Relaxed structures from a DFT study of the reaction H2O* → OH* + H* on Mo(110) precovered with 15.2 O per nm²

They can include metastable forms and reference structures, such as a clean host or a free molecule. Learned potentials proposed many of the starting structures, and made any amorphous part.

A slab (Mo64O17), relaxed in rev-vdW-DF2 with the first 32 atoms held:
81
Lattice="10.9074 0 0 -3.6358 10.2836 0 0 0 22.5" pbc="T T F"
Mo 0 0 6
Mo 2.727 0 6
Mo 5.454 0 6
Mo 8.181 0 6
Mo -0.909 2.571 6
Mo 1.818 2.571 6
Mo 4.545 2.571 6
Mo 7.272 2.571 6
Mo -1.818 5.142 6
Mo 0.909 5.142 6
Mo 3.636 5.142 6
Mo 6.363 5.142 6
Mo -2.727 7.713 6
Mo 0 7.713 6
Mo 2.727 7.713 6
Mo 5.454 7.713 6
Mo 0.909 1.285 8.226
Mo 3.636 1.285 8.226
Mo 6.363 1.285 8.226
Mo 9.089 1.285 8.226
Mo 0 3.856 8.226
Mo 2.727 3.856 8.226
Mo 5.454 3.856 8.226
Mo 8.181 3.856 8.226
Mo -0.909 6.427 8.226
Mo 1.818 6.427 8.226
Mo 4.545 6.427 8.226
Mo 7.272 6.427 8.226
Mo -1.818 8.998 8.226
Mo 0.909 8.998 8.226
Mo 3.636 8.998 8.226
Mo 6.363 8.998 8.226
Mo 3.733 5.091 10.343
Mo 7.248 2.61 10.447
Mo 6.366 5.184 10.443
Mo -0.075 7.701 10.443
Mo 5.439 7.777 10.395
Mo 5.417 0.015 10.489
Mo 10.872 0.01 10.455
Mo 8.101 0.058 10.484
Mo 1.821 2.566 10.545
Mo 4.498 2.587 10.46
Mo 9.989 2.592 10.481
Mo -1.806 5.136 10.467
Mo 8.136 7.721 10.463
Mo 2.686 7.852 10.467
Mo -0.922 10.273 10.522
Mo 0.926 5.144 10.568
O 2.582 6.177 11.598
Mo 4.356 6.79 12.502
Mo 6.253 1.63 12.599
Mo 5.32 4.132 12.62
Mo 0.747 1.165 12.702
Mo 8.931 1.38 12.697
Mo 8.055 3.981 12.732
Mo -1.044 6.355 12.747
Mo 7.068 6.526 12.695
Mo 0.729 8.552 12.706
Mo -2.005 8.882 12.717
Mo 6.128 9.114 12.685
Mo -0.077 3.786 12.8
Mo 3.701 0.813 12.978
Mo 2.737 3.382 12.984
Mo 1.779 5.955 13.403
O 1.879 10.195 13.618
O 4.612 2.501 13.735
O 3.672 5.103 13.657
Mo 3.402 8.928 13.763
O -0.524 2.138 13.912
O 7.641 2.366 13.893
O 6.682 4.919 13.887
O -2.396 7.273 13.907
O 5.688 7.452 13.854
O -3.295 9.833 13.899
O 2.23 1.737 13.963
O -1.422 4.731 13.958
O -0.546 9.492 13.973
O 4.923 10.124 14.011
O 0.391 7.01 14.12
O 1.325 4.213 14.256
O 3.079 8.047 15.178
